Relaxed point defects in Tb6Zr6N11 (Cm)

Each is one defect in a periodic cell, named by the atoms that it adds and removes. Nearby atoms may have rearranged, and its site needn't be the most stable one. Unless it was free, the lattice is the bulk crystal's, which may come from another functional.

O in place of one N atom (N32OTb18Zr18), relaxed in r2SCAN:
69
Lattice="-8.6791 -5.011 0.0012 -8.6791 5.011 0.0012 -15.4272 0 -11.0462" pbc="T T T"
N -29.908 -1.659 -11.043
O -15.424 0 -11.024
N -29.908 1.659 -11.043
Tb -19.286 -3.339 -9.569
Tb -22.18 -1.666 -9.56
Tb -22.18 1.666 -9.56
Tb -19.286 3.339 -9.569
Tb -16.401 -1.684 -9.537
Tb -25.072 0 -9.506
Tb -19.288 0 -9.499
Tb -13.485 0 -9.478
Tb -16.401 1.684 -9.537
N -17.357 -3.325 -8.069
N -20.254 -1.677 -8.052
N -14.468 -1.675 -8.063
N -17.346 0 -8.064
N -11.573 0 -8.066
N -20.254 1.677 -8.052
N -14.468 1.675 -8.063
N -17.357 3.325 -8.069
N -23.135 0 -8.045
Zr -21.157 -3.234 -6.817
Zr -15.372 -3.24 -6.814
Zr -18.264 -1.771 -6.817
Zr -21.338 0 -6.814
Zr -15.551 0 -6.813
Zr -9.765 0 -6.831
Zr -18.264 1.771 -6.817
Zr -21.157 3.234 -6.817
Zr -15.372 3.24 -6.814
N -19.289 -3.34 -5.529
N -22.177 -1.671 -5.525
N -16.393 -1.679 -5.523
N -22.177 1.671 -5.525
N -16.393 1.679 -5.523
N -19.289 3.34 -5.529
Tb -11.601 -3.278 -3.996
Tb -14.491 -1.723 -4
Tb -8.711 -1.722 -4.002
Tb -17.287 0 -3.988
Tb -11.505 0 -3.996
Tb -5.717 0 -3.977
Tb -14.491 1.723 -4
Tb -8.711 1.722 -4.002
Tb -11.601 3.278 -3.996
N -9.638 -3.346 -2.498
N -12.534 -1.671 -2.51
N -6.754 -1.687 -2.509
N -15.434 0 -2.498
N -9.644 0 -2.515
N -3.836 0 -2.512
N -12.534 1.671 -2.51
N -6.754 1.687 -2.509
N -9.638 3.346 -2.498
Zr -7.676 -3.283 -1.294
Zr -10.6 -1.665 -1.26
Zr -4.815 -1.67 -1.253
Zr -13.505 0 -1.282
Zr -7.723 0 -1.276
Zr -1.998 0 -1.311
Zr -10.6 1.665 -1.26
Zr -4.815 1.67 -1.253
Zr -7.676 3.283 -1.294
N -8.678 -1.677 0
N -2.885 -1.653 -0.001
N -11.571 0 0.002
N -5.783 0 0
N -8.678 1.677 0
N -2.885 1.653 -0.001
